Relaxed structures: amorphous SiO2/HfO2 with an oxide layer of 75% Nb and 25% Ra

Each slab has the added oxide between SiO2 below and HfO2 above. Learned potentials melted, quenched and relaxed it. DFT then relaxed only its middle, for up to 12 steps.

A slab (Hf24Nb6O113Ra2Si24), relaxed in r2SCAN:
169
Lattice="10.5 0 0 0 10.5 0 0 0 30" pbc="T T F"
O 4.682 3.587 5.347
O 3.889 1.062 5.431
O 5.248 6.187 5.425
O 7.399 4.626 5.459
O 4.439 8.883 5.521
O 2.062 2.992 5.784
Si 5.783 4.693 5.842
O 0.279 1.008 5.864
O 9.86 3.636 6.035
Si 3.622 2.554 6.07
O 8.658 9.953 6.12
O 9.553 6.292 6.193
Si 5.192 7.603 6.219
Si 4.602 10.347 6.228
O 6.201 0.14 6.396
Si 0.587 2.57 6.356
Si 8.778 4.847 6.359
O 6.732 8.081 6.496
O 0.325 8.695 6.631
Si 10.162 10.208 6.661
Si 7.301 9.563 6.899
Si 10.303 7.266 7.285
O 5.727 4.439 7.435
O 4.367 7.405 7.59
O 3.867 2.398 7.69
O 4.069 10.345 7.774
O 8.222 4.952 7.906
O 1.017 6.368 7.9
O 0.714 2.523 7.971
O 10.142 0.188 8.215
O 9.318 7.638 8.529
O 7.586 9.566 8.501
Si 6.739 4.906 8.592
Si 4.22 1.172 8.716
Si 10.347 1.604 8.982
Si 4.479 6.776 9.063
O 8.898 2.288 9.18
O 5.97 6.169 9.235
O 5.683 1.463 9.335
O 3.223 5.763 9.26
Si 1.613 6.002 9.407
Si 8.521 8.659 9.496
O 6.841 3.86 9.802
O 3.26 0.948 10.007
O 0.898 4.68 10.085
O 4.37 8.005 10.101
O 0.59 1.479 10.377
Si 8.082 3.021 10.363
O 1.408 7.179 10.518
O 7.749 7.682 10.535
O 9.433 9.581 10.488
Si 6.083 1.088 10.864
O 6.079 9.975 10.896
O 9.023 4.05 11.154
O 7.448 1.823 11.281
Si 4.964 8.846 11.322
Si 0.056 4.441 11.477
Si 3.474 0.728 11.613
O 4.893 1.53 11.934
Si 0.682 1.589 11.975
O 3.732 9.668 11.98
Si 1.128 7.112 12.142
Si 7.412 7.71 12.124
Si 9.659 9.539 12.107
O 0.169 5.788 12.346
O 5.804 7.904 12.309
O 2.172 1.167 12.41
O 0.535 3.152 12.377
O 0.308 8.473 12.498
O 10.106 0.535 12.593
O 8.222 9.025 12.721
O 7.737 6.296 12.81
O 2.424 6.941 13.066
O 6.17 3.783 13.624
Nb 6.487 5.631 14.154
O 4.701 6.097 14.226
Nb 5.626 2.096 14.527
O 3.746 1.73 14.559
O 7.369 1.287 14.694
O 5.365 10.405 14.78
O 6.804 7.838 14.918
Nb 3.014 6.759 14.988
O 9.257 9.336 15.166
Nb 7.174 9.634 15.19
O 1.07 7.17 15.369
O 3.631 8.322 15.612
Hf 3.465 0.02 15.655
O 7.279 5.252 15.709
O 1.504 9.971 15.943
O 5.576 2.977 16.139
Nb 0.196 8.671 16.087
Ra 8.861 3.099 16.165
O 3.229 5.361 16.27
O 7.126 9.753 16.927
O 3.772 0.929 17.253
O 0.16 1.7 17.375
Hf 4.165 3.9 17.402
O 9.991 7.978 17.683
Ra 7.1 7.077 17.779
O 2.726 3.15 18.482
O 4.845 5.257 18.686
O 5.417 2.768 18.836
O 9.122 5.494 18.827
O 4.938 8.07 18.829
O 8.622 2.755 18.869
O 8.821 0.234 19.045
O 1.848 5.528 19.043
O 1.914 8.07 18.956
Nb 10.433 1.4 19.101
O 5.428 0.258 19.213
O 1.735 0.493 19.174
Hf 0.209 6.689 19.241
Hf 3.676 1.37 19.262
Hf 3.503 6.875 19.421
Hf 7.057 1.492 19.467
O 0.286 2.941 20.211
O 7.213 8.278 20.26
Hf 8.774 4.259 20.397
Hf 1.995 4.062 20.452
Hf 5.382 4.128 20.514
Hf 5.368 9.19 20.475
Hf 1.809 9.406 20.525
O 10.427 8.161 20.567
Hf 8.796 9.377 20.608
O 3.639 2.865 20.779
O 7.038 2.885 20.848
O 3.548 0.121 20.929
O 7.06 5.367 20.859
O 0.057 0.184 20.984
O 7.154 0.212 21.048
O 0.071 5.405 20.968
O 3.645 5.437 20.971
O 3.546 8.135 20.959
O 1.833 4.27 22.63
O 5.332 4.27 22.63
O 8.827 4.271 22.633
O 1.843 9.52 22.627
O 5.344 9.52 22.631
O 8.838 9.522 22.627
O 1.835 1.549 22.82
O 5.337 1.548 22.827
O 8.836 1.552 22.824
O 1.837 6.798 22.824
O 5.339 6.799 22.826
O 8.838 6.799 22.825
Hf 0.086 0.437 23.106
Hf 3.586 0.435 23.11
Hf 7.087 0.435 23.113
Hf 0.086 5.686 23.113
Hf 3.587 5.686 23.111
Hf 7.086 5.684 23.114
Hf 1.833 3.021 24.213
Hf 5.333 3.023 24.216
Hf 8.833 3.022 24.217
Hf 1.84 8.273 24.212
Hf 5.341 8.272 24.217
Hf 8.84 8.273 24.214
O 0.085 1.874 24.637
O 3.581 1.877 24.636
O 7.085 1.875 24.641
O 0.078 4.317 24.587
O 3.582 4.32 24.588
O 7.076 4.317 24.591
O 0.09 7.126 24.64
O 3.588 7.129 24.636
O 7.09 7.125 24.642
O 0.089 9.568 24.579
O 3.591 9.571 24.588
O 7.092 9.569 24.589

A slab (Hf24Nb6O113Ra2Si24), relaxed in r2SCAN:
169
Lattice="10.5 0 0 0 10.5 0 0 0 30" pbc="T T F"
O 6.951 3.549 5.306
O 6.337 0.711 5.376
O 8.089 6.135 5.632
O 4.456 2.57 5.677
O 9.718 8.455 5.689
Si 6.037 2.273 5.818
O 1.895 8.942 5.84
O 7.079 8.586 5.858
O 0.237 0.528 5.983
Si 8.378 7.651 6.224
O 2.039 2.406 6.313
Si 7.242 4.876 6.279
Si 0.393 9.435 6.282
O 4.548 9.423 6.348
Si 6.135 9.835 6.298
O 3.613 6.975 6.368
O 5.799 5.492 6.672
Si 3.227 8.515 6.695
O 9.952 2.892 6.804
Si 0.662 1.818 6.889
Si 3.451 2.865 6.933
O 3.433 4.455 7.215
Si 4.321 5.8 7.238
O 6.229 2.314 7.415
O 8.01 4.345 7.623
O 8.595 7.397 7.811
O 6.647 10.227 7.795
O 0.296 9.447 7.895
Si 8.977 3.139 8.087
O 2.76 8.645 8.269
Si 6.831 1.205 8.416
O 3.767 2.085 8.35
O 0.946 1.65 8.5
O 8.358 1.677 8.518
O 4.397 6.359 8.735
Si 1.286 8.733 8.957
O 0.512 7.299 9.134
Si 9.37 7.379 9.245
Si 2.382 2.005 9.315
O 9.803 3.67 9.361
O 6.156 1.176 9.871
O 2.205 3.487 9.9
O 8.958 6.058 10.039
O 8.936 8.63 10.203
Si 4.245 6.559 10.312
O 1.254 9.409 10.402
O 2.7 0.987 10.525
Si 9.621 4.702 10.578
O 4.025 8.142 10.63
O 3.036 5.706 10.969
O 5.662 6.167 10.982
Si 2.082 4.416 11.209
O 0.535 4.908 11.333
Si 6.37 0.748 11.404
Si 1.884 10.441 11.475
O 7.814 0.012 11.632
O 8.476 4.147 11.564
Si 8.437 8.968 11.712
O 5.28 10.182 11.882
Si 4.3 8.903 12.04
O 6.311 2.172 12.218
O 7.435 7.801 12.18
O 0.738 0.713 12.308
Si 6.219 6.745 12.399
O 2.514 3.547 12.495
O 2.875 9.581 12.465
O 9.534 9.223 12.882
Nb 7.376 3.538 12.961
O 5.003 7.746 12.98
O 6.686 5.408 13.178
O 8.919 2.33 13.26
Nb 9.685 0.639 13.482
Si 2.653 3.348 14.108
O 7.914 0.193 14.587
O 2.908 1.811 14.59
O 3.86 4.286 14.643
O 6.964 3.298 14.753
O 1.306 3.999 14.784
O 10.499 0.639 15.077
O 5.585 1.334 16.004
O 9.902 5.63 16.025
Ra 0.183 8.096 16.065
Si 6.437 2.748 16.165
O 4.809 6.646 16.215
Nb 7.396 0.156 16.304
O 4.069 9.581 16.304
Hf 3.456 1.041 16.371
Nb 0.68 4.541 16.511
Hf 3.93 4.84 16.526
O 6.62 8.999 16.458
O 7.75 2.162 16.945
O 10.33 2.913 16.886
O 5.593 3.851 16.889
O 2.124 5.954 16.872
O 2.798 3.049 16.987
O 9.033 10.1 17.035
O 1.733 10.498 16.994
Nb 5.006 8.189 17.126
Hf 10.463 1.052 17.238
O 8.627 7.198 18.066
O 3.703 1.108 18.541
O 3.671 8.214 18.604
O 1.075 4.602 18.715
O 3.689 4.828 18.74
O 6.114 7.649 18.718
O 1.183 8.22 18.732
O 8.871 4.506 18.759
O 6.462 1.149 18.862
O 1.234 1.419 18.876
O 9.244 1.144 19.025
Hf 2.615 2.991 19.051
O 6.449 4.532 19.089
Hf 2.266 6.48 19.133
Hf 2.314 9.912 19.106
Nb 7.739 6.078 19.154
Hf 7.731 2.72 19.258
Ra 9.154 8.864 20.189
Hf 5.176 1.055 20.32
Hf 10.264 4.721 20.387
Hf 5.003 4.753 20.435
Hf 5.071 8.172 20.429
Hf 0.035 1.494 20.515
O 4.02 2.897 20.454
O 3.85 9.887 20.468
O 8.943 6.247 20.607
O 3.83 6.509 20.55
O 1.084 10.163 20.746
O 9.162 2.982 20.765
O 1.29 3.053 20.835
O 1.2 6.184 20.79
O 6.494 2.75 20.901
O 6.395 6.429 20.873
O 6.402 9.801 20.899
O 5.242 1.158 22.542
O 10.493 1.158 22.535
O 5.242 4.658 22.543
O 10.493 4.659 22.537
O 5.243 8.157 22.542
O 10.493 8.157 22.538
O 2.52 1.153 22.738
O 7.768 1.153 22.738
O 2.52 4.653 22.736
O 7.769 4.654 22.737
O 2.521 8.153 22.734
O 7.771 8.152 22.738
Hf 1.408 2.903 23.02
Hf 6.656 2.903 23.026
Hf 1.407 6.403 23.02
Hf 6.657 6.403 23.026
Hf 1.408 9.903 23.021
Hf 6.657 9.902 23.027
Hf 3.993 1.152 24.127
Hf 9.245 1.153 24.121
Hf 3.992 4.652 24.126
Hf 9.244 4.653 24.122
Hf 3.992 8.152 24.125
Hf 9.245 8.151 24.124
O 0.04 2.904 24.493
O 2.848 2.904 24.548
O 5.289 2.905 24.5
O 8.1 2.903 24.548
O 0.041 6.406 24.495
O 2.847 6.403 24.547
O 5.288 6.406 24.5
O 0.04 9.907 24.494
O 2.848 9.903 24.549
O 5.288 9.905 24.499
O 8.1 9.902 24.55
O 8.099 6.402 24.551

A slab (Hf24Nb6O113Ra2Si24), relaxed in r2SCAN:
169
Lattice="10.5 0 0 0 10.5 0 0 0 30" pbc="T T F"
O 7.549 8.555 5.222
O 9.002 6.321 5.403
O 10.416 8.448 5.359
O 5.518 10.246 5.566
O 6.22 2.295 5.753
Si 8.935 7.883 5.763
O 3.552 1.296 5.863
O 8.865 1.651 5.947
O 2.024 6.709 6.016
O 2.268 9.375 5.975
O 0.997 1.225 6.092
Si 5.123 1.172 6.244
O 8.237 4.099 6.213
O 0.493 4.634 6.162
Si 1.264 8.144 6.262
Si 6.49 9.203 6.301
Si 9.44 5.14 6.431
Si 2.34 0.419 6.497
Si 7.66 2.62 6.465
Si 10.136 1.412 6.917
Si 1.809 5.321 6.882
O 3.163 4.462 7.184
O 5.609 8.139 7.156
O 7.305 10.165 7.349
O 8.773 8.165 7.371
O 9.89 0.076 7.795
O 0.75 8.021 7.811
O 5.156 1.197 7.881
O 10.246 2.674 7.945
O 9.471 5.821 7.909
O 2.434 0.303 8.107
O 7.465 2.416 8.07
Si 8.641 9.618 8.073
O 1.423 5.681 8.435
O 5.323 3.706 8.582
Si 4.047 4.688 8.576
O 4.529 6.225 8.588
Si 0.167 6.698 8.608
Si 5.025 7.752 8.632
Si 6.013 2.256 8.778
O 3.753 8.69 9.049
Si 2.837 9.983 9.432
Si 10.31 2.834 9.539
O 8.427 9.439 9.642
O 6.254 7.851 9.699
O 1.343 2.552 10.01
O 3.302 4.317 9.965
O 10.322 7.133 10.088
O 9.921 4.286 10.185
O 6.184 1.78 10.304
O 9.308 1.786 10.255
O 1.472 9.692 10.292
O 3.735 0.425 10.395
Si 7.335 8.678 10.574
Si 2.336 3.472 10.923
O 6.519 9.801 11.366
Si 9.816 7.362 11.604
O 8.251 7.799 11.577
Si 6.381 0.877 11.65
O 1.443 4.466 11.839
Si 10.322 4.478 11.774
Si 0.999 9.902 11.849
Si 3.541 0.916 11.928
Si 9.282 1.681 11.878
O 3.086 2.469 11.938
O 10.358 0.513 12.21
O 9.843 5.909 12.349
O 0.309 8.474 12.277
O 7.76 1.383 12.359
O 9.728 3.134 12.507
O 5.038 0.959 12.576
O 2.385 10.442 12.588
O 7.16 6.205 14.519
O 3.97 5.183 15.014
O 6.116 3.497 15.058
O 7.587 0.61 15.198
O 1.362 6.616 15.178
Nb 5.86 5.564 15.507
O 8.929 3.456 15.759
Nb 7.348 2.362 15.851
O 4.863 7.332 15.934
Nb 2.894 6.476 16.049
O 4.357 10.407 16.046
Ra 9.337 6.555 16.264
Ra 3.705 2.721 16.549
O 9.465 9.238 16.554
O 1.152 1.94 16.921
Nb 8.044 10.168 16.896
Nb 4.571 9.001 17.04
O 2.82 8.225 17.127
Nb 10.165 2.895 17.223
O 6.555 5.205 17.186
O 6.711 8.784 17.151
O 8.701 1.511 17.341
O 6.236 1.75 17.264
O 2.687 5.24 17.392
O 0.154 4.647 17.624
O 5.075 9.742 18.843
O 7.924 6.798 19.012
O 0.157 6.976 19.005
O 7.717 10.311 18.988
O 10.292 2.661 19.134
O 5.276 3.362 19.135
O 7.839 3.461 19.062
O 5.353 6.853 19.132
O 2.619 10.331 19.071
O 2.43 3.21 19.155
Hf 1.549 5.201 19.182
O 0.097 10.248 19.174
Hf 6.741 1.785 19.298
O 2.597 6.899 19.306
Hf 6.636 5.138 19.351
Hf 6.722 8.443 19.415
Hf 1.444 1.43 19.543
Hf 1.478 8.597 19.478
Hf 3.951 3.309 20.647
Hf 9.353 6.807 20.562
Hf 4.064 10.263 20.623
Hf 9.212 3.385 20.692
Hf 4.052 6.802 20.693
Hf 9.277 10.336 20.652
O 8.183 1.588 20.791
O 2.93 5.036 20.819
O 8.224 8.563 20.81
O 5.504 1.404 20.905
O 0.193 4.975 20.864
O 8.135 5.125 20.873
O 2.949 1.499 20.953
O 2.932 8.618 20.966
O 5.452 5.071 21.081
O 0.244 8.51 21.109
O 5.514 8.57 21.102
O 0.245 1.447 21.182
O 9.596 3.283 22.75
O 9.596 6.775 22.749
O 9.599 10.275 22.749
O 4.343 3.279 22.759
O 4.345 6.776 22.759
O 4.349 10.276 22.757
O 1.626 10.272 22.948
O 1.623 3.271 22.951
O 6.87 3.275 22.954
O 1.623 6.771 22.953
O 6.872 6.774 22.955
O 6.873 10.274 22.95
Hf 0.513 1.52 23.233
Hf 5.761 1.523 23.243
Hf 0.51 5.021 23.236
Hf 5.758 5.025 23.244
Hf 0.513 8.52 23.234
Hf 5.761 8.525 23.242
Hf 3.094 3.27 24.343
Hf 8.348 3.274 24.337
Hf 3.095 6.77 24.343
Hf 8.349 6.772 24.338
Hf 3.096 10.27 24.341
Hf 8.35 10.273 24.335
O 4.391 1.524 24.715
O 9.643 1.526 24.703
O 4.389 5.025 24.718
O 9.642 5.026 24.71
O 4.391 8.523 24.714
O 9.643 8.523 24.705
O 1.949 1.519 24.765
O 7.204 1.523 24.764
O 1.948 5.019 24.766
O 7.201 5.024 24.767
O 1.949 8.522 24.765
O 7.203 8.525 24.765

A slab (Hf24Nb6O113Ra2Si24), relaxed in r2SCAN:
169
Lattice="10.5 0 0 0 10.5 0 0 0 30" pbc="T T F"
O 5.884 4.93 5.297
O 6.747 2.186 5.384
O 7.482 9.965 5.45
O 4.007 6.961 5.582
O 6.456 7.503 5.595
O 4.28 2.982 5.746
O 2.08 8.963 5.79
O 2.395 1.121 5.866
O 1.711 3.65 5.95
O 1.597 6.34 5.919
Si 5.82 3.424 5.953
Si 5.43 6.338 6.025
Si 7.099 0.85 6.25
Si 2.645 7.499 6.271
O 8.898 7.745 6.308
Si 7.484 8.54 6.262
Si 2.865 2.581 6.387
O 9.919 5.189 6.369
Si 1.023 4.974 6.561
Si 1.762 10.338 6.62
O 0.201 0.15 6.95
O 5.765 0.5 7.15
Si 9.241 6.435 7.198
O 8.332 1.097 7.27
O 6.34 3.605 7.494
O 5.428 6.012 7.64
O 7.07 8.876 7.81
O 7.943 5.783 7.89
O 2.886 7.628 7.876
O 3.097 2.569 7.986
Si 9.657 0.679 8.08
O 2.472 10.2 8.064
O 1.308 4.886 8.163
Si 6.574 5.019 8.277
O 10.321 6.966 8.32
Si 6.027 9.979 8.4
Si 3.154 8.936 8.798
O 10.076 2.051 8.875
O 4.735 9.194 8.928
Si 0.466 5.746 9.233
O 9.604 10.128 9.308
O 6.743 0.336 9.539
Si 3.032 2.575 9.602
O 10.023 4.566 9.836
O 6.607 4.726 9.836
Si 10.467 3.011 10.101
O 3.683 1.195 10.21
O 1.561 2.805 10.238
O 2.399 8.756 10.207
O 3.87 3.774 10.339
O 1.286 6.407 10.425
Si 9.765 10.023 10.928
Si 6.941 0.751 11.076
Si 1.328 7.893 11.059
O 10.288 8.484 11.131
O 6.953 2.39 11.152
Si 6.823 4.03 11.268
O 9.756 2.67 11.523
O 8.321 0.006 11.562
O 0.465 0.37 11.642
O 5.604 0.195 11.837
Si 4.128 0.874 11.761
Si 4.133 3.789 11.955
O 8.134 4.621 11.997
O 5.561 4.491 12.177
O 2.958 0.069 12.517
O 4.259 2.287 12.521
O 1.861 7.759 12.553
Si 9.152 3.586 12.724
O 2.954 4.422 12.853
Si 1.431 0.459 12.963
O 10.4 4.367 13.436
O 1.448 1.987 13.62
O 8.335 2.893 13.932
O 0.961 9.818 14.035
Nb 1.619 3.947 14.115
Nb 0.983 7.673 14.268
O 1.696 5.958 14.53
O 9.748 7.213 14.738
Hf 8.182 3.551 15.815
O 1.969 3.713 15.919
O 5.004 8.13 16.006
O 6.147 3.664 16.123
O 1.14 8.104 16.117
O 10.009 2.754 16.216
Ra 0.706 0.291 16.542
O 5.179 0.796 16.494
O 9.038 5.277 16.584
Nb 10.045 7.088 16.762
O 9.3 8.846 17.191
Nb 4.921 9.392 17.204
O 7.799 2.272 17.331
O 0.94 5.938 17.303
Nb 5.761 2.295 17.399
Hf 0.38 4.057 17.378
O 3.057 9.601 17.425
Ra 3.657 5.948 17.526
O 6.82 9.504 18.014
O 4.305 3.143 18.328
O 9.539 7.033 18.759
O 4.639 8.166 18.819
O 1.583 3.528 18.914
Nb 8.323 8.931 18.908
O 6.374 1.35 19.04
O 9.537 3.959 19.01
O 9.023 0.344 19.192
O 6.93 4.041 19.215
O 1.823 7.593 19.21
O 1.487 0.492 19.286
O 4.086 0.46 19.329
O 7.164 7.333 19.328
Hf 8.198 2.237 19.466
Hf 2.893 9.243 19.546
Hf 2.959 2.105 19.598
Hf 8.236 5.61 19.626
O 4.621 5.747 20.264
O 9.636 8.903 20.534
Hf 5.559 7.571 20.644
Hf 0.081 0.27 20.72
Hf 5.572 0.482 20.75
Hf 0.461 3.938 20.741
Hf 5.572 4.08 20.748
Hf 0.523 7.298 20.665
O 9.756 2.172 20.832
O 4.427 2.402 20.947
O 6.901 9.367 20.946
O 9.678 5.644 20.96
O 4.321 9.159 21.084
O 7.041 2.199 21.21
O 1.778 2.338 21.224
O 1.662 5.597 21.177
O 6.982 5.662 21.242
O 1.569 9.222 21.205
O 0.549 0.475 22.829
O 5.8 0.472 22.832
O 0.545 3.962 22.84
O 5.796 3.962 22.834
O 0.547 7.461 22.829
O 5.798 7.463 22.827
O 3.073 0.465 23.02
O 8.323 0.469 23.028
O 3.07 3.961 23.034
O 8.321 3.966 23.037
O 3.069 7.459 23.018
O 8.32 7.467 23.025
Hf 1.953 2.212 23.319
Hf 7.205 2.216 23.322
Hf 1.953 5.71 23.319
Hf 7.205 5.715 23.316
Hf 1.957 9.213 23.307
Hf 7.208 9.217 23.315
Hf 4.539 0.462 24.411
Hf 9.793 0.466 24.414
Hf 4.541 3.96 24.416
Hf 9.789 3.965 24.423
Hf 4.538 7.46 24.406
Hf 9.789 7.465 24.412
O 0.581 2.212 24.793
O 3.39 2.208 24.846
O 5.829 2.214 24.791
O 0.58 5.717 24.79
O 3.391 5.715 24.842
O 5.829 5.714 24.783
O 8.639 5.72 24.844
O 0.581 9.217 24.774
O 3.39 9.21 24.832
O 5.829 9.213 24.778
O 8.642 9.216 24.843
O 8.641 2.215 24.85

A slab (Hf24Nb6O113Ra2Si24), relaxed in r2SCAN:
169
Lattice="10.5 0 0 0 10.5 0 0 0 30" pbc="T T F"
O 0.84 8.941 5.215
O 9.098 7.178 5.457
O 5.346 7.885 5.534
O 3.725 9.862 5.478
O 8.989 4.465 5.719
O 6.382 10.398 5.669
O 1.665 0.791 5.782
O 8.192 1.866 5.874
O 2.261 3.598 5.946
O 4.191 5.452 5.91
O 6.791 5.821 5.935
Si 2.143 9.735 5.919
Si 9.937 8.491 5.994
Si 5.168 9.394 6.102
O 8.937 9.77 6.083
Si 8.383 5.905 6.204
Si 5.375 6.476 6.332
Si 7.77 0.373 6.383
Si 1.586 2.216 6.544
Si 9.028 3.075 6.571
O 0.037 2.566 6.75
Si 2.922 4.879 6.738
O 1.899 6.135 6.977
O 2.336 8.826 7.28
O 10.449 7.977 7.448
O 5.347 9.317 7.73
O 8.534 5.994 7.829
Si 1.474 7.513 7.757
O 2.355 1.893 7.93
O 5.153 6.781 7.929
O 7.542 0.557 7.978
O 8.458 3.424 8.069
O 3.437 4.273 8.169
Si 5.214 8.133 8.845
Si 8.52 4.809 8.939
Si 2.932 2.97 8.984
O 1.637 7.196 9.327
Si 7.615 0.664 9.572
O 3.947 8.589 9.713
O 9.856 4.944 9.839
O 4.037 2.237 9.907
O 1.749 3.5 9.941
O 6.422 7.842 9.928
O 9.075 0.139 9.997
O 7.272 4.899 9.986
O 7.297 2.069 10.32
O 6.481 10.268 10.318
O 0.683 9.3 10.462
Si 1.265 7.819 10.773
Si 10.329 0.054 11.008
O 0.518 1.507 11.05
Si 6.493 8.892 11.178
Si 3.722 9.05 11.247
O 3.318 0.105 11.367
Si 3.837 1.639 11.412
Si 1.289 2.89 11.365
Si 10.1 5.318 11.405
O 0.367 6.731 11.546
Si 7.222 4.985 11.613
O 2.537 8.087 11.758
Si 6.811 2.051 11.89
O 5.114 8.826 12.042
O 0.405 4.056 12.066
O 8.662 5.551 12.107
O 5.246 1.737 12.16
O 2.664 2.499 12.158
O 5.969 5.836 12.172
O 7.693 8.867 12.241
O 7.079 3.558 12.366
O 9.913 10.187 12.519
O 7.662 0.989 12.749
Si 8.41 10.087 13.09
Nb 5.434 6.007 14.057
O 4.253 7.266 14.374
O 8.493 9.802 14.654
O 7.006 6.593 14.846
O 4.945 4.503 15.036
O 6.091 0.23 15.327
O 2.265 4.328 15.45
O 0.94 9.496 15.581
Ra 3.722 9.424 15.854
O 10.162 3.676 16.048
O 9.922 6.388 16.009
Nb 7.5 10.257 16.283
Nb 1.041 5.186 16.521
O 1.716 7.023 16.488
Hf 7.938 6.536 16.568
Nb 0.184 8.26 16.559
Nb 3.93 3.912 16.652
O 3.91 2.144 16.773
O 8.643 8.481 16.823
O 8.202 1.48 16.976
O 8.024 4.708 17.393
Nb 9.31 3.08 17.54
O 6.23 9.475 17.578
O 2.615 4.854 17.824
O 6.383 6.819 17.823
O 5.36 4.24 17.852
O 0.194 4.769 18.266
O 0.561 8.699 18.331
O 0.174 2.063 18.354
Ra 5.998 1.613 18.751
Hf 6.715 5.07 19.176
Hf 6.574 8.28 19.317
O 8.206 3.331 19.41
O 8.136 6.803 19.544
O 7.709 9.934 19.634
O 2.791 3.093 19.74
Hf 1.662 4.947 19.725
O 2.745 6.854 19.683
O 2.219 10.302 19.887
Hf 1.266 1.693 20.023
Hf 1.294 8.318 20.108
O 5.695 6.504 20.321
O 4.878 8.889 20.428
O 5.614 3.889 20.476
O 0.414 6.421 20.555
O 0.444 3.576 20.749
O 10.112 1.17 20.956
O 4.905 1.298 21.058
Hf 9.032 3.099 21.247
Hf 4.002 6.888 21.215
O 10.183 8.768 21.16
Hf 4.049 3.129 21.319
Hf 9.08 6.86 21.278
Hf 8.714 10.228 21.276
Hf 3.696 10.296 21.317
O 2.995 5.051 21.617
O 8.234 4.985 21.703
O 2.477 1.526 21.838
O 7.791 1.528 21.82
O 2.641 8.449 21.806
O 7.73 8.401 21.814
O 3.822 3.235 23.439
O 9.07 3.246 23.431
O 3.824 6.74 23.438
O 9.074 6.732 23.431
O 3.82 10.237 23.439
O 9.068 10.233 23.43
O 1.296 3.239 23.625
O 6.544 3.239 23.626
O 1.299 6.74 23.63
O 6.547 6.737 23.624
O 1.294 10.239 23.625
O 6.543 10.239 23.626
Hf 2.413 1.488 23.921
Hf 7.66 1.489 23.914
Hf 2.416 4.988 23.922
Hf 7.667 4.988 23.916
Hf 2.415 8.489 23.923
Hf 7.663 8.489 23.913
Hf 5.082 3.236 25.021
Hf 10.329 3.238 25.015
Hf 5.084 6.737 25.019
Hf 10.328 6.736 25.017
Hf 5.078 10.236 25.022
Hf 10.327 10.236 25.014
O 0.977 1.488 25.443
O 3.787 1.487 25.393
O 6.23 1.488 25.446
O 9.037 1.489 25.379
O 0.981 4.986 25.445
O 3.793 4.99 25.391
O 6.234 4.987 25.444
O 9.04 4.99 25.392
O 0.979 8.489 25.447
O 3.79 8.49 25.395
O 6.232 8.487 25.442
O 9.038 8.485 25.383
